Relaxed structures from a DFT study of Mg on Ru's site at the basal ⟨a⟩ edge dislocation in Ru (P63/mmc)

They can include metastable forms and reference structures, such as a clean host or a free molecule. Learned potentials proposed many of the starting structures, and made any amorphous part.

The defect in the dipole's cell (MgRu743), relaxed in PBEsol with the first 504 atoms held:
744
Lattice="41.8698 0 0 0.0729 25.5336 2.3305 0 0 9.3219" pbc="T T T"
Ru 9.901 5.577 0.554
Ru 4.471 1.298 0.74
Ru 15.733 1.311 0.733
Ru 7.262 1.406 0.698
Ru 10.095 1.443 0.69
Ru 12.938 1.419 0.696
Ru 4.173 5.471 0.749
Ru 16.022 5.474 0.738
Ru 7.103 5.578 0.681
Ru 13.245 5.621 0.669
Ru 24.102 0.865 0.804
Ru 21.319 1.009 0.784
Ru 1.676 1.15 0.764
Ru 18.534 1.159 0.763
Ru 29.698 4.915 0.788
Ru 32.416 4.92 0.789
Ru 26.981 4.971 0.786
Ru 35.134 4.976 0.785
Ru 24.264 5.072 0.781
Ru 37.849 5.077 0.781
Ru 21.541 5.201 0.775
Ru 40.57 5.202 0.775
Ru 1.43 5.335 0.768
Ru 18.815 5.339 0.767
Ru 8.628 3.496 1.405
Ru 11.547 3.532 1.365
Ru 0.19 3.17 1.537
Ru 20.036 3.173 1.536
Ru 2.963 3.311 1.514
Ru 17.249 3.324 1.504
Ru 5.788 3.47 1.456
Ru 14.428 3.473 1.461
Ru 31.063 7.032 1.546
Ru 25.691 7.139 1.548
Ru 28.376 7.061 1.546
Ru 33.751 7.065 1.547
Ru 36.436 7.144 1.549
Ru 25.809 11.398 1.529
Ru 23.187 11.537 1.545
Ru 23.345 15.846 1.531
Ru 25.554 2.906 1.566
Ru 22.799 3.031 1.552
Ru 23.013 7.254 1.551
Ru 39.115 7.257 1.551
Ru 20.35 7.39 1.56
Ru 41.782 7.389 1.557
Ru 2.553 7.53 1.575
Ru 17.712 7.539 1.58
Ru 5.15 7.698 1.622
Ru 15.136 7.723 1.636
Ru 20.576 11.691 1.563
Ru 41.578 11.687 1.561
Ru 2.316 11.837 1.58
Ru 17.971 11.848 1.583
Ru 4.92 11.984 1.602
Ru 15.368 11.998 1.605
Ru 7.533 12.089 1.621
Ru 10.146 12.115 1.636
Ru 12.755 12.094 1.623
Ru 20.738 16.004 1.55
Ru 2.19 16.139 1.56
Ru 18.112 16.15 1.561
Ru 4.835 16.262 1.568
Ru 7.493 16.35 1.574
Ru 15.468 16.273 1.569
Ru 10.153 16.38 1.577
Ru 12.812 16.356 1.575
Ru 7.663 7.888 1.708
Ru 12.62 7.874 1.74
Ru 10.159 7.818 1.769
Ru 11.422 5.6 2.842
Ru 8.68 5.588 2.918
Ru 8.665 1.425 3.028
Ru 11.523 1.447 3.008
Ru 14.332 1.374 3.049
Ru 5.598 5.536 3.048
Ru 22.711 0.936 3.125
Ru 19.927 1.083 3.104
Ru 3.072 1.224 3.084
Ru 17.135 1.235 3.081
Ru 5.876 1.366 3.051
Ru 28.34 4.937 3.118
Ru 31.057 4.91 3.119
Ru 25.622 5.018 3.114
Ru 36.492 5.023 3.114
Ru 22.904 5.135 3.109
Ru 39.209 5.138 3.109
Ru 0.062 5.268 3.103
Ru 20.179 5.269 3.102
Ru 2.804 5.402 3.094
Ru 17.424 5.408 3.087
Ru 14.637 5.551 3.055
Ru 28.409 9.181 3.082
Ru 31.069 9.156 3.08
Ru 33.728 9.185 3.083
Ru 25.753 9.265 3.088
Ru 36.386 9.271 3.089
Ru 23.11 9.389 3.096
Ru 39.031 9.393 3.096
Ru 20.483 9.535 3.108
Ru 41.662 9.532 3.106
Ru 2.405 9.682 3.123
Ru 17.877 9.694 3.126
Ru 23.251 13.691 3.074
Ru 20.646 13.848 3.094
Ru 2.259 13.991 3.11
Ru 18.035 14.002 3.112
Ru 4.883 14.128 3.126
Ru 15.413 14.139 3.127
Ru 7.516 14.218 3.138
Ru 12.781 14.225 3.141
Ru 10.149 14.255 3.145
Ru 23.505 17.998 3.076
Ru 20.871 18.149 3.099
Ru 18.208 18.285 3.106
Ru 4.784 18.389 3.108
Ru 15.529 18.399 3.109
Ru 7.47 18.469 3.11
Ru 10.157 18.503 3.111
Ru 12.845 18.476 3.11
Ru 21.185 22.365 3.122
Ru 18.419 22.509 3.104
Ru 4.67 22.621 3.091
Ru 15.664 22.633 3.09
Ru 7.418 22.709 3.08
Ru 10.166 22.745 3.076
Ru 12.916 22.717 3.08
Ru 4.992 9.849 3.151
Ru 15.295 9.866 3.158
Ru 7.577 9.971 3.202
Ru 10.145 9.992 3.228
Ru 12.716 9.982 3.209
Ru 10.095 3.496 3.707
Ru 12.965 3.523 3.729
Ru 4.374 3.387 3.818
Ru 15.847 3.402 3.819
Ru 7.219 3.535 3.766
Ru 6.004 24.78 3.836
Ru 14.339 24.794 3.835
Ru 8.776 24.852 3.818
Ru 11.563 24.857 3.816
Ru 26.929 2.857 3.902
Ru 24.178 2.965 3.89
Ru 21.42 3.101 3.875
Ru 40.679 3.101 3.876
Ru 1.574 3.241 3.858
Ru 18.645 3.248 3.851
Ru 29.719 7.038 3.877
Ru 32.407 7.041 3.877
Ru 27.032 7.095 3.877
Ru 35.094 7.098 3.878
Ru 24.351 7.192 3.88
Ru 37.776 7.198 3.88
Ru 21.679 7.32 3.885
Ru 40.451 7.322 3.884
Ru 1.236 7.458 3.894
Ru 19.028 7.463 3.896
Ru 3.858 7.61 3.922
Ru 16.419 7.627 3.931
Ru 27.124 11.348 3.852
Ru 24.496 11.463 3.868
Ru 21.881 11.614 3.884
Ru 1.012 11.762 3.901
Ru 19.273 11.769 3.903
Ru 3.618 11.914 3.922
Ru 16.671 11.926 3.925
Ru 6.225 12.043 3.942
Ru 14.065 12.057 3.946
Ru 22.046 15.927 3.871
Ru 19.427 16.079 3.886
Ru 3.511 16.205 3.895
Ru 16.792 16.215 3.895
Ru 6.163 16.311 3.901
Ru 14.141 16.321 3.902
Ru 8.823 16.374 3.906
Ru 11.482 16.376 3.906
Ru 22.414 20.2 3.89
Ru 19.677 20.339 3.882
Ru 3.369 20.455 3.876
Ru 16.955 20.466 3.876
Ru 6.086 20.557 3.871
Ru 8.803 20.618 3.868
Ru 11.521 20.618 3.868
Ru 14.239 20.567 3.871
Ru 22.684 24.381 3.895
Ru 19.899 24.53 3.872
Ru 3.228 24.663 3.855
Ru 17.116 24.674 3.852
Ru 6.408 7.809 3.983
Ru 13.884 7.835 4.021
Ru 8.841 12.116 3.961
Ru 11.449 12.112 3.962
Ru 8.9 7.882 4.086
Ru 11.399 7.853 4.086
Ru 10.269 5.571 5.209
Ru 13.051 5.58 5.301
Ru 21.319 1.009 5.445
Ru 1.677 1.151 5.426
Ru 18.533 1.158 5.423
Ru 4.471 1.296 5.399
Ru 15.732 1.314 5.398
Ru 7.263 1.408 5.362
Ru 10.099 1.441 5.35
Ru 12.938 1.415 5.354
Ru 29.699 4.918 5.45
Ru 32.417 4.917 5.449
Ru 26.981 4.971 5.446
Ru 35.133 4.976 5.447
Ru 24.264 5.072 5.442
Ru 37.85 5.078 5.442
Ru 21.542 5.2 5.436
Ru 40.57 5.203 5.437
Ru 1.424 5.335 5.429
Ru 18.805 5.34 5.428
Ru 4.2 5.466 5.408
Ru 16.055 5.485 5.403
Ru 6.974 5.611 5.356
Ru 27.08 9.217 5.416
Ru 29.738 9.161 5.411
Ru 32.398 9.161 5.412
Ru 35.058 9.222 5.416
Ru 24.429 9.324 5.422
Ru 37.711 9.328 5.423
Ru 21.794 9.461 5.431
Ru 40.349 9.462 5.431
Ru 1.101 9.605 5.444
Ru 19.177 9.613 5.447
Ru 24.552 13.614 5.393
Ru 21.949 13.77 5.415
Ru 0.951 13.918 5.433
Ru 19.341 13.926 5.434
Ru 3.57 14.062 5.449
Ru 22.193 18.076 5.422
Ru 19.542 18.219 5.433
Ru 3.444 18.335 5.437
Ru 16.87 18.346 5.438
Ru 6.126 18.435 5.439
Ru 14.188 18.442 5.44
Ru 8.813 18.493 5.441
Ru 11.502 18.498 5.441
Ru 19.799 22.439 5.442
Ru 3.295 22.563 5.428
Ru 17.041 22.574 5.428
Ru 6.044 22.671 5.416
Ru 8.793 22.734 5.408
Ru 11.54 22.739 5.406
Ru 14.29 22.681 5.415
Ru 24.102 0.865 5.465
Ru 3.703 9.761 5.466
Ru 16.585 9.782 5.469
Ru 6.28 9.925 5.505
Ru 14.003 9.938 5.516
Ru 16.725 14.076 5.45
Ru 6.198 14.183 5.463
Ru 8.833 14.246 5.474
Ru 14.098 14.19 5.466
Ru 11.465 14.251 5.474
Ru 22.573 22.291 5.466
Ru 8.864 9.995 5.552
Ru 11.425 9.997 5.553
Ru 8.654 3.524 6.037
Ru 5.778 3.46 6.131
Ru 11.563 3.492 6.06
Ru 14.411 3.491 6.104
Ru 10.173 24.868 6.145
Ru 25.555 2.905 6.227
Ru 22.8 3.03 6.213
Ru 0.189 3.17 6.199
Ru 20.034 3.174 6.195
Ru 2.968 3.313 6.171
Ru 17.253 3.323 6.17
Ru 31.063 7.032 6.207
Ru 25.691 7.139 6.209
Ru 28.375 7.061 6.207
Ru 33.75 7.065 6.208
Ru 36.436 7.144 6.209
Ru 23.013 7.254 6.212
Ru 39.115 7.258 6.212
Ru 20.35 7.39 6.219
Ru 41.782 7.389 6.219
Ru 2.556 7.528 6.234
Ru 17.717 7.541 6.242
Ru 25.809 11.4 6.19
Ru 23.187 11.538 6.206
Ru 20.576 11.691 6.224
Ru 41.578 11.687 6.222
Ru 2.316 11.837 6.241
Ru 17.971 11.849 6.244
Ru 23.345 15.846 6.192
Ru 20.739 16.005 6.21
Ru 2.19 16.139 6.221
Ru 18.112 16.15 6.222
Ru 4.835 16.262 6.229
Ru 7.493 16.349 6.235
Ru 15.468 16.273 6.23
Ru 10.152 16.38 6.238
Ru 12.812 16.356 6.235
Ru 21.04 20.27 6.215
Ru 18.316 20.404 6.209
Ru 4.727 20.509 6.204
Ru 15.597 20.52 6.204
Ru 7.445 20.594 6.2
Ru 10.162 20.626 6.198
Ru 12.879 20.6 6.2
Ru 24.083 24.305 6.236
Ru 21.291 24.456 6.213
Ru 1.84 24.595 6.194
Ru 18.507 24.604 6.193
Ru 4.617 24.726 6.174
Ru 15.727 24.736 6.174
Ru 7.388 24.823 6.159
Ru 12.949 24.831 6.153
Ru 5.148 7.696 6.282
Ru 15.139 7.734 6.302
Ru 4.92 11.984 6.263
Ru 15.369 11.998 6.266
Ru 7.533 12.088 6.28
Ru 10.145 12.115 6.297
Ru 12.755 12.094 6.286
Ru 10.139 7.82 6.431
Ru 7.669 7.877 6.381
Ru 12.633 7.89 6.387
Ru 8.727 5.606 7.514
Ru 11.46 5.591 7.553
Ru 3.073 1.223 7.745
Ru 17.135 1.237 7.741
Ru 5.872 1.363 7.715
Ru 8.673 1.441 7.674
Ru 11.529 1.432 7.689
Ru 14.325 1.382 7.705
Ru 5.578 5.539 7.727
Ru 14.614 5.551 7.693
Ru 28.409 9.181 7.743
Ru 31.068 9.156 7.74
Ru 33.728 9.184 7.744
Ru 25.753 9.266 7.749
Ru 23.251 13.691 7.735
Ru 23.509 18.001 7.739
Ru 7.418 22.709 7.742
Ru 10.167 22.744 7.737
Ru 12.915 22.716 7.74
Ru 22.712 0.935 7.785
Ru 19.926 1.083 7.765
Ru 28.34 4.937 7.779
Ru 31.057 4.91 7.78
Ru 25.622 5.018 7.775
Ru 36.492 5.023 7.775
Ru 22.904 5.135 7.77
Ru 39.209 5.138 7.77
Ru 0.06 5.268 7.764
Ru 20.178 5.269 7.763
Ru 2.807 5.401 7.752
Ru 17.427 5.41 7.752
Ru 36.386 9.271 7.75
Ru 23.109 9.389 7.757
Ru 39.031 9.393 7.757
Ru 20.483 9.535 7.768
Ru 41.662 9.532 7.768
Ru 2.405 9.682 7.783
Ru 17.878 9.694 7.788
Ru 4.992 9.846 7.812
Ru 15.296 9.871 7.82
Ru 20.646 13.849 7.755
Ru 2.259 13.991 7.771
Ru 18.035 14.002 7.772
Ru 4.883 14.127 7.786
Ru 15.413 14.14 7.789
Ru 7.516 14.219 7.8
Ru 12.781 14.225 7.801
Ru 10.149 14.255 7.806
Ru 20.871 18.149 7.758
Ru 18.207 18.285 7.767
Ru 4.785 18.389 7.769
Ru 15.53 18.399 7.77
Ru 7.469 18.47 7.771
Ru 10.158 18.503 7.772
Ru 12.845 18.476 7.771
Ru 21.182 22.366 7.782
Ru 18.419 22.508 7.765
Ru 4.671 22.622 7.751
Ru 15.664 22.633 7.752
Ru 7.572 9.978 7.861
Ru 10.147 9.992 7.889
Ru 12.711 9.979 7.872
Ru 7.233 3.523 8.403
Ru 10.09 3.501 8.373
Ru 12.978 3.547 8.415
Ru 21.419 3.101 8.536
Ru 40.678 3.101 8.538
Ru 1.576 3.241 8.517
Ru 18.647 3.249 8.515
Ru 4.365 3.387 8.488
Ru 15.836 3.402 8.469
Ru 29.719 7.039 8.538
Ru 32.407 7.04 8.538
Ru 27.032 7.094 8.539
Ru 35.094 7.1 8.539
Ru 24.351 7.193 8.541
Ru 37.776 7.197 8.541
Ru 21.679 7.32 8.545
Ru 40.451 7.322 8.545
Ru 27.124 11.346 8.514
Ru 24.496 11.464 8.529
Ru 21.881 11.613 8.545
Ru 22.045 15.927 8.533
Ru 19.428 16.078 8.547
Ru 19.678 20.338 8.543
Ru 3.37 20.455 8.537
Ru 16.956 20.466 8.537
Ru 6.086 20.557 8.532
Ru 8.803 20.615 8.529
Ru 11.521 20.622 8.529
Ru 14.238 20.566 8.532
Ru 19.899 24.531 8.533
Ru 3.229 24.663 8.515
Ru 17.116 24.675 8.513
Ru 6.003 24.781 8.498
Ru 8.778 24.85 8.479
Ru 14.338 24.793 8.495
Ru 11.565 24.858 8.479
Ru 26.929 2.857 8.563
Ru 24.178 2.964 8.551
Ru 1.237 7.458 8.554
Ru 19.03 7.463 8.559
Ru 3.858 7.607 8.583
Ru 16.42 7.631 8.595
Ru 1.012 11.762 8.562
Ru 19.273 11.769 8.564
Ru 3.618 11.912 8.583
Ru 16.671 11.928 8.587
Ru 6.224 12.047 8.604
Ru 8.841 12.112 8.62
Ru 11.449 12.118 8.625
Ru 14.064 12.053 8.607
Ru 3.511 16.204 8.556
Ru 16.792 16.216 8.557
Ru 6.163 16.312 8.562
Ru 14.141 16.32 8.564
Ru 8.823 16.373 8.567
Ru 11.483 16.377 8.567
Ru 22.405 20.2 8.551
Ru 22.684 24.38 8.554
Ru 6.411 7.811 8.66
Ru 13.888 7.837 8.66
Ru 8.905 7.877 8.739
Ru 11.405 7.865 8.753
Ru 27.08 9.218 10.076
Ru 29.738 9.159 10.072
Ru 32.398 9.162 10.073
Ru 35.058 9.221 10.077
Ru 24.429 9.323 10.083
Ru 37.71 9.328 10.084
Ru 21.794 9.461 10.093
Ru 40.349 9.461 10.092
Ru 1.102 9.605 10.105
Ru 19.177 9.613 10.107
Ru 3.701 9.763 10.126
Ru 16.581 9.779 10.133
Ru 24.551 13.611 10.053
Ru 21.949 13.771 10.076
Ru 0.951 13.918 10.094
Ru 19.341 13.926 10.095
Ru 3.57 14.063 10.11
Ru 16.725 14.075 10.112
Ru 6.198 14.181 10.124
Ru 8.833 14.248 10.134
Ru 11.465 14.249 10.136
Ru 14.098 14.192 10.126
Ru 22.192 18.076 10.081
Ru 19.542 18.219 10.095
Ru 3.444 18.335 10.098
Ru 16.87 18.346 10.099
Ru 6.126 18.434 10.101
Ru 14.188 18.444 10.101
Ru 8.813 18.495 10.102
Ru 11.502 18.497 10.102
Ru 22.571 22.291 10.124
Ru 19.8 22.439 10.104
Ru 3.295 22.563 10.089
Ru 17.041 22.575 10.089
Ru 6.044 22.671 10.077
Ru 8.793 22.735 10.068
Ru 11.541 22.739 10.069
Ru 14.289 22.68 10.076
Ru 6.283 9.923 10.167
Ru 14.004 9.938 10.177
Ru 8.863 10.001 10.21
Ru 11.424 9.991 10.218
Ru 4.617 24.724 10.837
Ru 15.725 24.739 10.833
Ru 7.392 24.823 10.816
Ru 12.953 24.833 10.817
Ru 10.167 24.869 10.807
Ru 21.041 20.27 10.877
Ru 18.316 20.404 10.87
Ru 4.728 20.509 10.865
Ru 15.597 20.52 10.865
Ru 7.445 20.593 10.861
Ru 10.162 20.626 10.859
Ru 12.88 20.6 10.861
Ru 24.082 24.303 10.898
Ru 21.292 24.456 10.874
Ru 1.84 24.595 10.855
Ru 18.506 24.604 10.854
Ru 29.639 0.692 0.84
Ru 32.43 0.683 0.842
Ru 35.208 0.743 0.823
Ru 26.871 0.754 0.822
Ru 37.986 0.866 0.804
Ru 40.764 1.006 0.785
Ru 31.089 15.548 1.428
Ru 33.661 15.56 1.439
Ru 28.441 11.315 1.516
Ru 31.074 11.281 1.511
Ru 33.706 11.315 1.515
Ru 36.34 11.396 1.529
Ru 38.965 11.535 1.544
Ru 28.521 15.561 1.451
Ru 25.933 15.674 1.502
Ru 36.249 15.662 1.495
Ru 38.83 15.84 1.531
Ru 41.436 15.997 1.549
Ru 28.299 2.826 1.578
Ru 31.049 2.797 1.581
Ru 33.798 2.814 1.578
Ru 36.545 2.909 1.568
Ru 39.297 3.031 1.554
Ru 28.613 17.648 2.935
Ru 33.608 17.629 2.884
Ru 31.132 17.752 2.881
Ru 28.47 13.443 3.033
Ru 31.084 13.423 3.019
Ru 33.692 13.442 3.033
Ru 26.099 17.819 3.026
Ru 36.106 17.801 3.027
Ru 25.486 0.807 3.143
Ru 36.593 0.791 3.147
Ru 39.372 0.931 3.126
Ru 0.285 1.077 3.106
Ru 33.774 4.944 3.116
Ru 25.856 13.543 3.053
Ru 36.307 13.541 3.051
Ru 38.913 13.682 3.072
Ru 41.518 13.841 3.093
Ru 38.686 17.988 3.074
Ru 41.317 18.142 3.098
Ru 2.107 18.275 3.105
Ru 23.957 22.218 3.146
Ru 38.235 22.215 3.149
Ru 41.028 22.359 3.122
Ru 1.915 22.499 3.105
Ru 28.261 0.711 3.164
Ru 31.035 0.67 3.175
Ru 33.823 0.705 3.161
Ru 26.771 22.06 3.205
Ru 35.448 22.096 3.196
Ru 29.616 22.05 3.259
Ru 32.464 22.065 3.281
Ru 29.759 11.286 3.843
Ru 32.39 11.289 3.842
Ru 29.807 15.536 3.764
Ru 32.366 15.546 3.759
Ru 27.227 15.606 3.807
Ru 34.955 15.601 3.799
Ru 37.537 15.746 3.843
Ru 24.643 15.762 3.849
Ru 29.676 2.801 3.91
Ru 32.425 2.803 3.91
Ru 35.171 2.862 3.903
Ru 37.919 2.964 3.891
Ru 35.024 11.351 3.851
Ru 37.653 11.46 3.867
Ru 40.273 11.61 3.883
Ru 40.13 15.919 3.872
Ru 0.878 16.069 3.886
Ru 37.066 20.038 3.918
Ru 25.15 20.054 3.912
Ru 39.781 20.195 3.886
Ru 0.651 20.329 3.882
Ru 25.473 24.232 3.92
Ru 36.744 24.234 3.927
Ru 39.534 24.376 3.894
Ru 0.448 24.523 3.874
Mg 34.017 19.922 4.03
Ru 28.086 19.963 3.993
Ru 28.257 24.132 3.961
Ru 31.076 24.116 3.973
Ru 33.932 24.102 3.96
Ru 30.816 19.942 4.13
Ru 29.855 17.663 5.232
Ru 32.359 17.67 5.226
Ru 27.358 17.713 5.311
Ru 34.87 17.667 5.333
Ru 40.763 1.005 5.445
Ru 29.777 13.423 5.355
Ru 32.386 13.421 5.35
Ru 27.159 13.482 5.372
Ru 35.002 13.481 5.372
Ru 37.612 13.609 5.391
Ru 40.214 13.764 5.414
Ru 24.81 17.916 5.39
Ru 37.391 17.907 5.386
Ru 39.997 18.069 5.423
Ru 0.774 18.21 5.432
Ru 0.535 22.431 5.443
Ru 29.644 0.688 5.499
Ru 32.433 0.684 5.504
Ru 35.207 0.745 5.486
Ru 26.872 0.751 5.482
Ru 37.983 0.862 5.465
Ru 25.36 22.139 5.496
Ru 36.814 22.122 5.503
Ru 39.637 22.287 5.465
Ru 28.211 22.019 5.58
Ru 31.094 22.035 5.603
Ru 33.952 22.048 5.585
Ru 31.092 15.547 6.084
Ru 33.655 15.549 6.107
Ru 28.514 15.553 6.116
Ru 28.3 2.826 6.236
Ru 31.049 2.794 6.241
Ru 33.798 2.824 6.24
Ru 36.545 2.907 6.227
Ru 39.297 3.03 6.214
Ru 28.441 11.314 6.177
Ru 31.074 11.281 6.171
Ru 33.706 11.312 6.178
Ru 36.34 11.398 6.189
Ru 38.965 11.535 6.205
Ru 25.933 15.679 6.162
Ru 36.247 15.664 6.155
Ru 38.831 15.839 6.193
Ru 41.436 15.997 6.21
Ru 23.786 20.129 6.23
Ru 38.406 20.125 6.229
Ru 41.159 20.262 6.216
Ru 2.009 20.395 6.21
Ru 38.131 24.291 6.238
Ru 40.926 24.45 6.215
Ru 26.563 19.99 6.261
Ru 35.658 19.954 6.309
Ru 29.676 24.091 6.305
Ru 32.522 24.12 6.296
Ru 26.869 24.171 6.269
Ru 35.332 24.163 6.279
Ru 29.671 19.937 6.472
Ru 32.36 19.918 6.492
Ru 31.096 17.719 7.537
Ru 28.619 17.658 7.592
Ru 33.599 17.656 7.583
Ru 28.469 13.443 7.696
Ru 31.081 13.421 7.68
Ru 33.69 13.444 7.692
Ru 25.855 13.543 7.713
Ru 36.309 13.535 7.711
Ru 38.913 13.684 7.733
Ru 26.098 17.824 7.688
Ru 36.111 17.779 7.683
Ru 38.684 17.991 7.737
Ru 28.256 0.715 7.82
Ru 31.038 0.677 7.833
Ru 33.82 0.706 7.827
Ru 25.487 0.805 7.806
Ru 36.595 0.803 7.802
Ru 39.374 0.934 7.785
Ru 0.284 1.077 7.767
Ru 33.774 4.94 7.779
Ru 41.518 13.842 7.754
Ru 41.317 18.142 7.759
Ru 2.108 18.275 7.766
Ru 23.96 22.216 7.811
Ru 38.24 22.211 7.81
Ru 41.022 22.359 7.783
Ru 1.917 22.499 7.766
Ru 29.629 22.02 7.944
Ru 35.377 22.028 7.876
Ru 26.769 22.07 7.854
Ru 32.534 22.057 7.924
Ru 29.806 15.539 8.425
Ru 32.369 15.545 8.421
Ru 29.758 11.289 8.503
Ru 32.39 11.288 8.504
Ru 35.023 11.351 8.513
Ru 37.654 11.463 8.528
Ru 40.273 11.61 8.544
Ru 27.223 15.602 8.469
Ru 34.95 15.592 8.458
Ru 37.538 15.748 8.508
Ru 24.645 15.765 8.509
Ru 40.13 15.919 8.532
Ru 0.878 16.07 8.547
Ru 0.649 20.33 8.543
Ru 0.446 24.523 8.534
Ru 29.674 2.803 8.57
Ru 32.424 2.802 8.573
Ru 35.172 2.86 8.565
Ru 37.921 2.967 8.551
Ru 27.952 19.922 8.643
Ru 25.179 20.063 8.576
Ru 37.02 20.051 8.577
Ru 39.786 20.193 8.551
Ru 28.26 24.13 8.619
Ru 31.089 24.104 8.63
Ru 33.938 24.118 8.634
Ru 25.474 24.233 8.584
Ru 36.728 24.217 8.582
Ru 39.534 24.375 8.556
Ru 33.929 19.957 8.727
Ru 31.204 19.981 8.777
Ru 29.848 17.655 9.891
Ru 32.362 17.697 9.898
Ru 34.849 17.693 9.943
Ru 29.778 13.418 10.016
Ru 32.386 13.427 10.013
Ru 27.16 13.487 10.034
Ru 35.002 13.482 10.034
Ru 27.355 17.712 9.985
Ru 37.391 17.903 10.046
Ru 37.612 13.607 10.052
Ru 40.215 13.765 10.075
Ru 24.81 17.913 10.051
Ru 39.995 18.07 10.083
Ru 0.774 18.21 10.094
Ru 39.632 22.286 10.127
Ru 0.537 22.431 10.103
Ru 28.205 22.005 10.218
Ru 25.365 22.14 10.165
Ru 36.835 22.133 10.162
Ru 33.954 22.011 10.283
Ru 31.061 22.063 10.269
Ru 26.583 19.994 10.941
Ru 35.644 19.951 10.89
Ru 23.783 20.127 10.888
Ru 38.403 20.123 10.891
Ru 41.159 20.263 10.876
Ru 2.008 20.394 10.87
Ru 26.875 24.167 10.932
Ru 35.336 24.17 10.928
Ru 38.135 24.303 10.897
Ru 40.927 24.45 10.876
Ru 29.658 24.122 10.955
Ru 32.518 24.108 10.96
Ru 29.636 19.953 11.073
Ru 32.337 19.954 11.092
